Relaxed surfaces of Cr3Al2Ge4 (I4/mmm)

Miller indices refer to the conventional cell with roughly a = 3.0 Å, c = 30.8 Å. A slab's termination, or an adsorbate's site, needn't be the most stable one. Unless it was free, the lattice is the bulk crystal's, which may come from another functional.

A (001) slab (4 Al, 6 Cr and 8 Ge atoms, net moment 0.5 μB), relaxed in r2SCAN with the first 8 atoms held:
18
Lattice="4.16 0 0 0 4.161 0 0 0 31.5642" pbc="T T F"
Al 2.08 0 13.106
Al 0 2.081 13.106
Cr 0 0 14.756
Cr 2.08 2.081 14.756
Al 2.08 0 16.407
Al 0 2.081 16.407
Cr 0 0 18.05
Cr 2.08 2.081 18.05
Ge 0 0 8.045
Ge 2.08 0 9.705
Ge 0 2.081 9.704
Cr 2.08 2.081 11.421
Cr 0 0 11.465
Ge 2.08 0 19.798
Ge 0 2.081 19.915
Ge 0 0 22.295
Ge 2.08 2.081 22.296
Ge 2.08 0 23.987

A (001) slab (4 Al, 6 Cr and 8 Ge atoms), relaxed in r2SCAN:
18
Lattice="4.16 0 0 0 4.161 0 0 0 29.5126" pbc="T T F"
Ge 0 0 7.429
Ge 2.08 2.081 7.429
Ge 2.08 0 9.602
Ge 0 2.081 9.602
Cr 0 0 11.422
Cr 2.08 2.081 11.422
Al 2.08 0 13.091
Al 0 2.081 13.091
Cr 0 0 14.756
Cr 2.08 2.081 14.756
Al 2.08 0 16.421
Al 0 2.081 16.421
Cr 0 0 18.09
Cr 2.08 2.081 18.09
Ge 2.08 0 19.91
Ge 0 2.081 19.91
Ge 0 0 22.083
Ge 2.08 2.081 22.083
